Relaxed crystal structures

Na2Zn2Si2O7 (C2221), relaxed in r2SCAN:
{"group": "C222_1", "cell": {"a": 5.106, "b": 9.207, "c": 13.576}, "sites": [["Na", "4a", 0.9039, 0, 0], ["Na", "4b", 0, 0.0501, 0.25], ["Zn", "8c", 0.4751, 0.2177, 0.081], ["Si", "8c", 0.9614, 0.3858, 0.1404], ["O", "4b", 0, 0.3102, 0.25], ["O", "8c", 0.1055, 0.2751, 0.0623], ["O", "8c", 0.6513, 0.3965, 0.1199], ["O", "8c", 0.6034, 0.0428, 0.1369]]}

Zn2SiO4 (R-3), no spin, relaxed in r2SCAN:
{"group": "R-3", "cell": {"a": 13.941, "c": 9.29}, "sites": [["Zn", "18f", 0.0172, 0.2095, 0.0844], ["Zn", "18f", 0.0224, 0.2145, 0.4184], ["Si", "18f", 0.2115, 0.1958, 0.2496], ["O", "18f", 0.1051, 0.2155, 0.2501], ["O", "18f", 0.322, 0.3184, 0.2512], ["O", "18f", 0.208, 0.1259, 0.3932], ["O", "18f", 0.2058, 0.1287, 0.1035]]}
